Relaxed crystal structures

BaAgSb (P-6m2), relaxed in r2SCAN:
{"group": "P-6m2", "cell": {"a": 4.819, "c": 4.787}, "sites": [["Ba", "1a", 0, 0, 0], ["Ag", "1d", "1/3", "2/3", 0.5], ["Sb", "1f", "2/3", "1/3", 0.5]]}

BaAgAs (P-6m2), relaxed in r2SCAN:
{"group": "P-6m2", "cell": {"a": 4.587, "c": 4.606}, "sites": [["Ba", "1a", 0, 0, 0], ["Ag", "1d", "1/3", "2/3", 0.5], ["As", "1f", "2/3", "1/3", 0.5]]}

SrAgSb (P-6m2), relaxed in r2SCAN:
{"group": "P-6m2", "cell": {"a": 4.725, "c": 4.54}, "sites": [["Sr", "1a", 0, 0, 0], ["Ag", "1d", "1/3", "2/3", 0.5], ["Sb", "1f", "2/3", "1/3", 0.5]]}

BaAgSb (P-6m2), relaxed in r2SCAN:
{"group": "P-6m2", "cell": {"a": 4.851, "c": 14.098}, "sites": [["Ba", "1b", 0, 0, 0.5], ["Ba", "2g", 0, 0, 0.1655], ["Ag", "1c", "1/3", "2/3", 0], ["Sb", "1e", "2/3", "1/3", 0], ["Sb", "2h", "1/3", "2/3", 0.3306], ["Ag", "2i", "2/3", "1/3", 0.3327]]}

Ba3Ag3Sb2As (R32), relaxed in r2SCAN:
{"group": "R32", "cell": {"a": 8.214, "c": 14.207}, "sites": [["As", "3a", 0, 0, 0], ["Sb", "6c", 0, 0, 0.3347], ["Ag", "9d", 0.321, 0, 0], ["Ba", "9e", 0.6618, 0, 0.5]]}
